Relaxed structures: Pna21 MgSiN2(010) on P-3m1 La2O3(01-11)

3 cells of MgSiN2(010) on 3 of La2O3(01-11), with [101] along [1-213]; the film is strained by +4.7% and −0.2% in the plane and −1.4% along its normal. The learned potential PET-MAD placed the film on the substrate, for up to three pairs of terminations. DFT then relaxed up to 6 Å on each side of the interface, with the rest of the substrate held and the rest of the film rigid, and the same atoms of each slab alone.

The interface (42 La, 36 Mg, 72 N, 63 O and 36 Si atoms), relaxed in r2SCAN+rVV10:
249
Lattice="-1.9621 6.9629 0 -11.7723 0 0 0 0 51.84" pbc="T T F"
O -9.812 5.966 6.55
O -5.888 5.966 6.55
O -1.964 5.966 6.55
La -11.777 4.836 7.135
La -7.853 4.836 7.135
La -3.929 4.836 7.135
O -9.805 2.831 7.56
O -5.881 2.831 7.56
O -1.957 2.831 7.56
La -11.774 1.047 7.694
La -7.85 1.047 7.694
La -3.926 1.047 7.694
O -11.772 6.905 8.34
O -7.848 6.905 8.34
O -3.924 6.905 8.34
O -11.771 4.345 9.409
O -7.847 4.345 9.409
O -3.923 4.345 9.409
La -9.811 3.181 10.031
La -5.887 3.181 10.031
La -1.963 3.181 10.031
O -11.774 1.306 10.24
O -7.85 1.306 10.24
O -3.925 1.306 10.24
La -11.772 6.434 10.622
La -7.848 6.434 10.622
La -3.924 6.434 10.622
O -9.808 5.313 11.264
O -5.884 5.313 11.264
O -1.96 5.313 11.264
O -9.81 2.653 12.358
O -5.886 2.653 12.358
O -1.962 2.653 12.358
La -11.772 1.525 13.025
La -7.848 1.525 13.025
La -3.924 1.525 13.025
O -11.772 6.634 13.287
O -7.848 6.634 13.287
O -3.924 6.634 13.287
La -9.81 4.781 13.548
La -5.886 4.781 13.548
La -1.962 4.781 13.548
O -11.772 3.653 14.215
O -7.848 3.653 14.215
O -3.924 3.653 14.215
O -11.772 0.994 15.324
O -7.848 0.994 15.324
O -3.924 0.994 15.324
La -11.772 6.83 15.991
La -7.848 6.83 15.991
La -3.924 6.83 15.991
O -9.81 4.976 16.253
O -5.886 4.976 16.253
O -1.962 4.976 16.253
La -11.772 3.122 16.514
La -7.848 3.122 16.514
La -3.924 3.122 16.514
O -9.81 1.995 17.181
O -5.886 1.995 17.181
O -1.962 1.995 17.181
O -11.772 6.298 18.29
O -7.848 6.298 18.29
O -3.924 6.298 18.29
La -9.81 5.171 18.958
La -5.886 5.171 18.958
La -1.962 5.171 18.958
O -11.772 3.317 19.219
O -7.848 3.317 19.219
O -3.924 3.317 19.219
La -9.81 1.463 19.48
La -5.886 1.463 19.48
La -1.962 1.463 19.48
O -11.772 0.336 20.148
O -7.848 0.336 20.148
O -3.924 0.336 20.148
O -9.728 4.708 21.328
O -5.898 4.731 21.342
O -2.049 4.65 21.27
La -11.777 3.539 21.937
La -7.834 3.494 21.916
O -1.891 1.572 21.973
La -3.944 3.498 21.986
O -9.782 1.756 22.051
O -5.966 1.793 22.073
La -9.848 6.848 22.449
La -5.772 6.888 22.436
La -2.01 6.856 22.384
O -11.842 5.699 22.933
O -3.909 5.623 23.33
O -7.7 6.262 23.631
O -3.778 2.377 24.125
O -11.809 2.969 24.226
O -7.656 3.128 24.227
O -8.378 0.512 24.849
La -6.052 1.581 24.824
La -9.875 2.261 25.231
La -11.698 5.498 25.279
La -1.839 1.682 25.362
La -3.7 4.756 25.544
O -11.757 0.145 25.612
La -7.369 4.901 25.674
O -9.674 4.582 25.778
O -5.49 6.364 26.027
O -5.396 3.38 26.183
O -1.64 3.863 26.396
N -2.908 1.373 27.584
N -7.921 3.504 27.638
N -11.918 5.632 27.733
Si -5.154 6.673 27.675
Mg -1.939 6.807 27.68
N -6.46 0.983 27.832
Mg -4.743 2.32 27.754
N -11.195 2.94 27.815
Si -12.559 4.056 27.844
Mg -9.8 4.534 27.777
N -3.744 5.662 27.935
Si -7.831 1.937 28.086
N -6.394 6.239 28.866
N -9.042 1.46 29.154
N -1.857 3.872 29.179
Mg -6.692 4.246 29.204
Si -7.986 6.927 29.199
Mg -1.998 1.844 29.306
Si -10.664 2.198 29.279
Si -3.428 4.646 29.314
Mg -11.195 6.441 29.388
N -11.837 0.942 29.527
N -4.713 3.431 29.502
N -9.202 5.69 29.476
N -5.932 1.009 30.631
N -10.536 3.349 30.627
N -3.379 5.666 30.743
Mg -5.372 6.5 30.837
Mg -7.937 1.848 30.945
Si -4.726 2.3 30.86
Mg -12.545 4.17 30.909
Si -9.287 4.599 30.857
Si -2.121 6.881 30.927
N -3.124 1.581 31.068
N -7.677 3.901 31.055
N -12.285 6.19 31.127
N -0.572 0.888 32.305
N -5.163 3.18 32.293
N -9.722 5.513 32.277
Mg -10.722 2.203 32.437
Mg -8.088 6.837 32.436
Si -2.092 1.759 32.474
Si -6.661 4.081 32.473
Mg -3.537 4.506 32.461
Si -11.24 6.392 32.488
N -8.855 1.137 32.656
N -1.661 3.458 32.656
N -6.239 5.779 32.656
N -2.971 1.138 33.873
N -7.549 3.459 33.873
N -12.127 5.779 33.873
Si -7.975 1.758 34.053
Mg -4.835 2.191 34.074
Si -12.553 4.079 34.053
Mg -9.413 4.512 34.074
Si -5.359 6.4 34.053
Mg -2.219 6.833 34.074
N -6.466 0.873 34.242
N -11.044 3.194 34.242
N -3.85 5.515 34.242
N -9.006 1.572 35.453
N -1.812 3.893 35.453
N -6.39 6.214 35.453
Mg -2.078 1.847 35.639
Si -10.62 2.262 35.645
Mg -6.656 4.168 35.639
Si -3.426 4.583 35.645
Mg -11.234 6.489 35.639
Si -8.004 6.904 35.645
N -11.853 1.005 35.835
N -4.658 3.326 35.835
N -9.236 5.647 35.835
N -5.968 1.006 37.047
N -10.546 3.327 37.047
N -3.352 5.648 37.047
Mg -7.964 1.847 37.242
Si -4.734 2.263 37.238
Mg -12.542 4.168 37.242
Si -9.313 4.583 37.238
Mg -5.348 6.489 37.242
Si -2.118 6.904 37.238
N -3.121 1.572 37.429
N -7.699 3.893 37.429
N -12.277 6.214 37.429
N -0.58 0.874 38.641
N -5.158 3.195 38.641
N -9.736 5.516 38.641
Si -2.09 1.758 38.829
Mg -10.721 2.192 38.807
Si -6.668 4.079 38.829
Mg -3.527 4.513 38.807
Si -11.246 6.4 38.829
Mg -8.105 6.834 38.807
N -8.855 1.137 39.009
N -1.661 3.458 39.009
N -6.239 5.779 39.009
N -2.971 1.138 40.226
N -7.549 3.459 40.226
N -12.127 5.779 40.226
Si -7.975 1.758 40.407
Mg -4.835 2.191 40.428
Si -12.553 4.079 40.407
Mg -9.413 4.512 40.428
Si -5.359 6.4 40.407
Mg -2.219 6.833 40.428
N -6.462 0.878 40.592
N -11.04 3.198 40.592
N -3.846 5.519 40.592
N -9 1.585 41.811
N -1.806 3.906 41.811
N -6.384 6.227 41.811
Mg -2.08 1.859 41.949
Mg -6.658 4.18 41.949
Mg -11.236 6.501 41.949
Si -10.617 2.272 42
Si -3.423 4.593 42
Si -8.001 6.914 42
N -11.852 1.01 42.169
N -4.658 3.331 42.169
N -9.236 5.652 42.169
N -5.98 1.024 43.402
N -10.558 3.345 43.402
N -3.364 5.666 43.402
Si -4.759 2.277 43.585
Si -9.337 4.598 43.585
Si -2.143 6.918 43.585
Mg -7.951 1.885 43.656
Mg -12.529 4.206 43.656
Mg -5.335 6.527 43.656
N -3.15 1.568 43.778
N -7.728 3.889 43.778
N -12.306 6.21 43.778
N -0.594 0.939 44.937
Si -1.901 1.986 44.862
N -5.172 3.26 44.937
Si -6.479 4.307 44.862
N -9.75 5.58 44.937
Si -11.057 6.628 44.862
Mg -10.696 2.154 45.161
Mg -3.502 4.475 45.161
Mg -8.08 6.796 45.161
N -8.922 1.215 45.34
N -1.727 3.536 45.34
N -6.306 5.856 45.34

The strained slab of Pna21 MgSiN2(010) alone (36 Mg, 72 N and 36 Si atoms), relaxed in r2SCAN+rVV10:
144
Lattice="-1.9621 6.9629 0 -11.7723 0 0 0 0 32" pbc="T T F"
N -3.028 1.233 7.101
N -7.606 3.554 7.101
N -12.184 5.875 7.101
Mg -4.8 2.178 7.273
Mg -9.378 4.499 7.273
Mg -2.184 6.82 7.273
N -6.465 0.958 7.499
N -11.043 3.278 7.499
N -3.849 5.599 7.499
Si -7.775 2 7.577
Si -12.353 4.321 7.577
Si -5.159 6.642 7.577
N -9.03 1.578 8.655
N -1.835 3.899 8.656
N -6.414 6.22 8.656
Mg -2.053 1.897 8.779
Mg -6.631 4.218 8.779
Mg -11.21 6.539 8.779
Si -10.638 2.291 8.851
Si -3.444 4.612 8.851
Si -8.022 6.933 8.851
N -11.862 1.039 9.034
N -4.668 3.36 9.034
N -9.246 5.681 9.034
N -5.958 1.023 10.267
N -10.536 3.344 10.267
N -3.342 5.665 10.267
Si -4.724 2.286 10.437
Si -9.302 4.607 10.437
Si -2.108 6.928 10.437
Mg -7.957 1.874 10.483
Mg -12.536 4.195 10.483
Mg -5.341 6.516 10.483
N -3.104 1.599 10.622
N -7.682 3.92 10.622
N -12.26 6.241 10.622
N -0.567 0.893 11.845
N -5.145 3.214 11.845
N -9.723 5.535 11.845
Si -2.08 1.776 12.027
Mg -10.712 2.204 12.018
Si -6.659 4.096 12.027
Mg -3.518 4.525 12.018
Si -11.237 6.417 12.027
Mg -8.096 6.846 12.018
N -8.85 1.155 12.214
N -1.656 3.476 12.214
N -6.234 5.797 12.214
N -2.965 1.155 13.431
N -7.543 3.476 13.431
N -12.121 5.797 13.431
Si -7.969 1.776 13.611
Mg -4.829 2.209 13.633
Si -12.547 4.097 13.611
Mg -9.407 4.53 13.633
Si -5.353 6.418 13.611
Mg -2.213 6.851 13.633
N -6.461 0.891 13.8
N -11.039 3.212 13.8
N -3.845 5.533 13.8
N -9.001 1.59 15.011
N -1.807 3.911 15.011
N -6.385 6.232 15.011
Mg -2.073 1.865 15.198
Si -10.615 2.28 15.203
Mg -6.651 4.186 15.198
Si -3.421 4.601 15.203
Mg -11.229 6.507 15.198
Si -7.999 6.922 15.203
N -11.847 1.022 15.393
N -4.653 3.343 15.393
N -9.231 5.664 15.393
N -5.963 1.024 16.605
N -10.541 3.345 16.605
N -3.346 5.666 16.605
Mg -7.959 1.865 16.801
Si -4.729 2.28 16.796
Mg -12.537 4.186 16.801
Si -9.307 4.601 16.796
Mg -5.343 6.507 16.801
Si -2.113 6.922 16.796
N -3.116 1.59 16.987
N -7.694 3.911 16.987
N -12.272 6.232 16.987
N -0.575 0.892 18.2
N -5.153 3.213 18.2
N -9.731 5.534 18.2
Si -2.084 1.776 18.387
Mg -10.716 2.21 18.366
Si -6.662 4.097 18.387
Mg -3.521 4.531 18.366
Si -11.241 6.418 18.387
Mg -8.1 6.852 18.366
N -8.85 1.155 18.568
N -1.656 3.476 18.568
N -6.234 5.797 18.568
N -2.965 1.155 19.785
N -7.543 3.476 19.785
N -12.121 5.797 19.785
Si -7.969 1.776 19.965
Mg -4.829 2.209 19.986
Si -12.547 4.097 19.965
Mg -9.407 4.53 19.986
Si -5.353 6.418 19.965
Mg -2.213 6.851 19.986
N -6.457 0.895 20.15
N -11.035 3.216 20.15
N -3.841 5.537 20.15
N -8.995 1.603 21.369
N -1.801 3.924 21.369
N -6.379 6.245 21.369
Mg -2.075 1.877 21.507
Mg -6.653 4.197 21.507
Mg -11.231 6.518 21.507
Si -10.612 2.29 21.558
Si -3.418 4.611 21.558
Si -7.996 6.932 21.558
N -11.847 1.027 21.728
N -4.653 3.348 21.728
N -9.231 5.669 21.728
N -5.975 1.042 22.96
N -10.553 3.363 22.96
N -3.359 5.684 22.96
Si -4.754 2.294 23.143
Si -9.332 4.615 23.143
Si -2.138 6.936 23.143
Mg -7.945 1.903 23.214
Mg -12.523 4.224 23.214
Mg -5.329 6.545 23.214
N -3.144 1.586 23.336
N -7.722 3.907 23.336
N -12.3 6.228 23.336
Si -1.896 2.004 24.42
Si -6.474 4.325 24.42
Si -11.052 6.646 24.42
N -0.589 0.956 24.495
N -5.167 3.277 24.495
N -9.745 5.598 24.495
Mg -10.691 2.172 24.719
Mg -3.497 4.493 24.719
Mg -8.075 6.814 24.719
N -8.916 1.232 24.898
N -1.722 3.553 24.898
N -6.3 5.874 24.898

The interface (42 La, 36 Mg, 72 N, 63 O and 36 Si atoms), relaxed in r2SCAN+rVV10:
249
Lattice="-1.9621 6.9629 0 -11.7723 0 0 0 0 51.84" pbc="T T F"
O -9.812 5.966 6.551
O -5.888 5.966 6.551
O -1.964 5.966 6.551
La -11.777 4.836 7.136
La -7.853 4.836 7.136
La -3.929 4.836 7.136
O -9.805 2.831 7.561
O -5.881 2.831 7.561
O -1.957 2.831 7.561
La -11.774 1.047 7.695
La -7.85 1.047 7.695
La -3.926 1.047 7.695
O -11.772 6.905 8.341
O -7.848 6.905 8.341
O -3.924 6.905 8.341
O -11.771 4.345 9.409
O -7.847 4.345 9.409
O -3.923 4.345 9.409
La -9.811 3.181 10.032
La -5.887 3.181 10.032
La -1.963 3.181 10.032
O -11.774 1.306 10.241
O -7.85 1.306 10.241
O -3.925 1.306 10.241
La -11.772 6.434 10.622
La -7.848 6.434 10.622
La -3.924 6.434 10.622
O -9.808 5.313 11.265
O -5.884 5.313 11.265
O -1.96 5.313 11.265
O -9.81 2.653 12.359
O -5.886 2.653 12.359
O -1.962 2.653 12.359
La -11.772 1.525 13.026
La -7.848 1.525 13.026
La -3.924 1.525 13.026
O -11.772 6.634 13.287
O -7.848 6.634 13.287
O -3.924 6.634 13.287
La -9.81 4.781 13.549
La -5.886 4.781 13.549
La -1.962 4.781 13.549
O -11.772 3.653 14.216
O -7.848 3.653 14.216
O -3.924 3.653 14.216
O -11.772 0.994 15.325
O -7.848 0.994 15.325
O -3.924 0.994 15.325
La -11.772 6.83 15.992
La -7.848 6.83 15.992
La -3.924 6.83 15.992
O -9.81 4.976 16.253
O -5.886 4.976 16.253
O -1.962 4.976 16.253
La -11.772 3.122 16.515
La -7.848 3.122 16.515
La -3.924 3.122 16.515
O -9.81 1.995 17.182
O -5.886 1.995 17.182
O -1.962 1.995 17.182
O -11.772 6.298 18.291
O -7.848 6.298 18.291
O -3.924 6.298 18.291
La -9.81 5.171 18.958
La -5.886 5.171 18.958
La -1.962 5.171 18.958
O -11.772 3.317 19.22
O -7.848 3.317 19.22
O -3.924 3.317 19.22
La -9.81 1.463 19.481
La -5.886 1.463 19.481
La -1.962 1.463 19.481
O -11.772 0.336 20.148
O -7.848 0.336 20.148
O -3.924 0.336 20.148
O -9.888 4.663 21.272
O -5.807 4.716 21.34
O -1.962 4.727 21.342
La -3.896 3.506 21.944
La -7.862 3.56 21.908
O -9.762 1.567 21.961
La -11.792 3.51 21.99
O -5.823 1.74 22.07
O -2.053 1.784 22.058
La -13.614 6.892 22.43
La -9.851 6.87 22.393
La -5.92 6.853 22.457
O -7.916 5.691 23.029
O -11.736 5.656 23.306
O -3.762 6.213 23.64
O -11.628 2.33 24.115
O -7.954 2.854 24.095
O -3.788 3.137 24.258
O -4.444 0.49 24.89
La -2.111 1.554 24.868
La -5.962 2.272 25.084
La -9.684 1.663 25.256
La -7.778 5.566 25.359
O -7.851 0.175 25.59
La -11.495 4.748 25.56
La -3.456 4.961 25.685
O -5.742 4.622 25.885
O -13.199 6.376 26.047
O -1.532 3.486 26.07
O -9.186 3.695 26.372
N -1.556 0.542 27.323
N -6.264 2.46 27.622
Si -13.686 6.924 27.583
Mg -8.353 0.126 27.692
Mg -1.49 2.538 27.788
Mg -6.09 4.534 27.811
N -10.805 5.163 27.763
N -10.405 1.068 27.86
Si -9.314 4.393 27.893
N -3.493 3.209 27.996
N -7.942 5.507 27.988
Si -4.752 2.11 28.16
N -2.089 5.645 28.917
Mg -2.542 0.095 29.145
N -4.559 0.804 29.19
N -9.214 3.259 29.194
Si -10.452 2.032 29.3
Si -3.3 4.388 29.29
Mg -11.905 4.814 29.338
Mg -7.331 2.39 29.39
Si -7.848 6.58 29.361
N -12.079 2.723 29.5
N -4.915 5.051 29.489
N -7.457 0.367 29.569
N -10.056 1.064 30.706
N -2.813 3.478 30.703
N -7.436 5.683 30.781
Mg -13.651 6.731 30.849
Si -8.542 0.182 30.919
Mg -4.402 2.079 30.939
Si -1.32 2.534 30.902
Mg -9.096 4.419 30.922
Si -5.909 4.839 30.923
N -1.774 0.833 31.064
N -6.294 3.121 31.095
N -10.942 5.458 31.112
N -7.658 0.821 32.315
N -12.22 3.134 32.311
N -5.008 5.459 32.303
Si -2.634 0.198 32.477
Mg -10.357 2.072 32.503
Si -7.216 2.516 32.489
Mg -3.158 4.423 32.523
Si -11.803 4.836 32.5
Mg -7.757 6.736 32.521
N -4.151 1.08 32.679
N -8.729 3.401 32.679
N -13.307 5.722 32.679
N -1.611 0.381 33.89
N -6.189 2.702 33.89
N -10.767 5.023 33.89
Mg -8.539 0.106 34.076
Si -4.575 2.012 34.082
Mg -1.344 2.427 34.076
Si -9.153 4.333 34.082
Mg -5.923 4.748 34.076
Si -1.959 6.654 34.082
N -10.537 0.948 34.272
N -3.342 3.269 34.272
N -7.92 5.59 34.272
N -4.649 0.947 35.484
N -9.227 3.268 35.484
N -2.033 5.589 35.484
Mg -2.652 0.106 35.679
Si -10.461 2.012 35.675
Mg -7.231 2.427 35.679
Si -3.266 4.333 35.675
Mg -11.809 4.748 35.679
Si -7.844 6.654 35.675
N -7.496 0.381 35.866
N -12.074 2.702 35.866
N -4.88 5.023 35.866
N -10.037 1.079 37.078
N -2.842 3.4 37.078
N -7.421 5.721 37.078
Mg -4.474 2.082 37.245
Mg -9.052 4.403 37.245
Mg -13.63 6.724 37.245
Si -8.527 0.195 37.266
Si -1.333 2.516 37.266
Si -5.911 4.837 37.266
N -1.761 0.816 37.446
N -6.339 3.137 37.446
N -10.918 5.458 37.446
N -7.646 0.816 38.663
N -12.224 3.136 38.663
N -5.03 5.457 38.663
Si -2.642 0.195 38.844
Si -7.22 2.516 38.844
Si -11.798 4.837 38.844
Mg -10.36 2.083 38.865
Mg -3.166 4.404 38.865
Mg -7.744 6.725 38.865
N -4.151 1.08 39.032
N -8.729 3.401 39.032
N -13.307 5.722 39.032
N -1.611 0.381 40.244
N -6.189 2.702 40.244
N -10.767 5.023 40.244
Mg -8.539 0.106 40.43
Si -4.575 2.012 40.436
Mg -1.344 2.427 40.43
Si -9.153 4.333 40.436
Mg -5.923 4.748 40.43
Si -1.959 6.654 40.436
N -10.53 0.942 40.629
N -3.336 3.263 40.629
N -7.914 5.584 40.629
N -4.649 0.95 41.837
N -9.227 3.271 41.837
N -2.033 5.592 41.837
Mg -2.655 0.098 42.001
Si -10.46 2.011 42.03
Mg -7.233 2.419 42.001
Si -3.266 4.332 42.03
Mg -11.811 4.74 42.001
Si -7.844 6.653 42.03
N -7.511 0.364 42.207
N -12.089 2.685 42.207
N -4.894 5.006 42.207
N -10.037 1.082 43.441
N -2.843 3.404 43.441
N -7.421 5.724 43.441
Si -8.528 0.199 43.635
Mg -4.495 2.128 43.633
Si -1.334 2.52 43.635
Mg -9.074 4.449 43.633
Si -5.912 4.841 43.635
Mg -13.652 6.77 43.633
N -1.74 0.815 43.821
N -6.318 3.135 43.821
N -10.896 5.457 43.821
Si -2.925 0.174 44.893
Si -7.503 2.495 44.893
Si -12.081 4.816 44.893
N -7.578 0.808 44.964
N -12.156 3.129 44.964
N -4.962 5.45 44.964
Mg -10.348 2.202 45.194
Mg -3.154 4.522 45.194
Mg -7.732 6.843 45.194
N -4.19 1.099 45.341
N -8.768 3.42 45.341
N -13.346 5.741 45.341

The strained slab of Pna21 MgSiN2(010) alone (36 Mg, 72 N and 36 Si atoms), relaxed in r2SCAN+rVV10:
144
Lattice="-1.9621 6.9629 0 -11.7723 0 0 0 0 32" pbc="T T F"
N -1.593 0.466 7.102
N -6.171 2.787 7.102
N -10.749 5.108 7.102
Mg -8.644 0.114 7.277
Mg -1.45 2.435 7.277
Mg -6.028 4.756 7.277
N -10.498 0.917 7.528
N -3.304 3.238 7.528
N -7.882 5.559 7.528
Si -4.696 2.275 7.571
Si -9.274 4.596 7.571
Si -2.08 6.917 7.571
N -4.618 0.942 8.653
N -9.196 3.263 8.653
N -2.002 5.584 8.653
Mg -2.667 0.151 8.803
Mg -7.246 2.473 8.803
Mg -11.824 4.793 8.803
Si -10.463 2.041 8.854
Si -3.269 4.362 8.854
Si -7.847 6.683 8.854
N -7.492 0.43 9.037
N -12.07 2.751 9.037
N -4.876 5.072 9.037
N -10.03 1.136 10.286
N -2.836 3.457 10.286
N -7.414 5.778 10.286
Si -8.519 0.239 10.447
Si -1.325 2.56 10.447
Si -5.903 4.881 10.447
Mg -4.452 2.12 10.463
Mg -9.03 4.441 10.463
Mg -13.608 6.763 10.463
N -1.746 0.853 10.624
N -6.324 3.174 10.624
N -10.902 5.495 10.624
N -7.625 0.85 11.843
N -12.203 3.171 11.843
N -5.008 5.492 11.843
Si -2.623 0.229 12.023
Si -7.201 2.55 12.023
Si -11.779 4.871 12.023
Mg -10.348 2.127 12.062
Mg -3.154 4.448 12.062
Mg -7.732 6.769 12.062
N -4.135 1.112 12.218
N -8.713 3.433 12.218
N -13.291 5.754 12.218
N -1.595 0.413 13.43
N -6.173 2.734 13.43
N -10.751 5.055 13.43
Mg -8.523 0.138 13.616
Si -4.559 2.044 13.622
Mg -1.329 2.459 13.616
Si -9.137 4.365 13.622
Mg -5.907 4.78 13.616
Si -1.943 6.686 13.622
N -10.521 0.98 13.812
N -3.326 3.301 13.812
N -7.904 5.622 13.812
N -4.633 0.979 15.023
N -9.211 3.299 15.023
N -2.017 5.62 15.023
Mg -2.637 0.138 15.219
Si -10.445 2.043 15.215
Mg -7.215 2.459 15.219
Si -3.25 4.364 15.215
Mg -11.793 4.78 15.219
Si -7.829 6.685 15.215
N -7.48 0.413 15.405
N -12.058 2.734 15.405
N -4.864 5.055 15.405
N -10.021 1.111 16.618
N -2.826 3.432 16.618
N -7.405 5.753 16.618
Si -8.511 0.227 16.805
Mg -4.458 2.114 16.784
Si -1.317 2.548 16.805
Mg -9.036 4.435 16.784
Si -5.895 4.869 16.805
Mg -13.614 6.756 16.784
N -1.745 0.847 16.986
N -6.324 3.168 16.986
N -10.902 5.489 16.986
N -7.63 0.847 18.203
N -12.209 3.168 18.203
N -5.014 5.489 18.203
Si -2.626 0.227 18.383
Mg -10.344 2.115 18.405
Si -7.204 2.548 18.383
Mg -3.15 4.436 18.405
Si -11.782 4.869 18.383
Mg -7.728 6.757 18.405
N -4.135 1.112 18.572
N -8.713 3.433 18.572
N -13.291 5.754 18.572
N -1.595 0.413 19.783
N -6.173 2.734 19.783
N -10.751 5.055 19.783
Mg -8.523 0.138 19.97
Si -4.559 2.044 19.975
Mg -1.329 2.459 19.97
Si -9.137 4.365 19.975
Mg -5.907 4.78 19.97
Si -1.943 6.686 19.975
N -10.514 0.974 20.169
N -3.32 3.295 20.169
N -7.898 5.616 20.169
N -4.633 0.982 21.377
N -9.211 3.303 21.377
N -2.017 5.624 21.377
Mg -2.639 0.13 21.54
Mg -7.217 2.451 21.54
Mg -11.796 4.772 21.54
Si -10.444 2.043 21.57
Si -3.25 4.364 21.57
Si -7.828 6.685 21.57
N -7.495 0.396 21.747
N -12.073 2.717 21.747
N -4.879 5.038 21.747
N -10.021 1.114 22.981
N -2.827 3.435 22.981
N -7.405 5.756 22.981
Si -8.512 0.231 23.175
Mg -4.48 2.16 23.173
Si -1.318 2.552 23.175
Mg -9.058 4.481 23.173
Si -5.896 4.873 23.175
Mg -13.636 6.802 23.173
N -1.724 0.846 23.361
N -6.303 3.167 23.361
N -10.881 5.488 23.361
Si -2.909 0.206 24.433
Si -7.487 2.527 24.433
Si -12.065 4.848 24.433
N -7.562 0.839 24.503
N -12.14 3.16 24.503
N -4.946 5.481 24.503
Mg -10.332 2.233 24.734
Mg -3.138 4.554 24.734
Mg -7.716 6.875 24.734
N -4.174 1.131 24.881
N -8.752 3.452 24.881
N -13.331 5.773 24.881
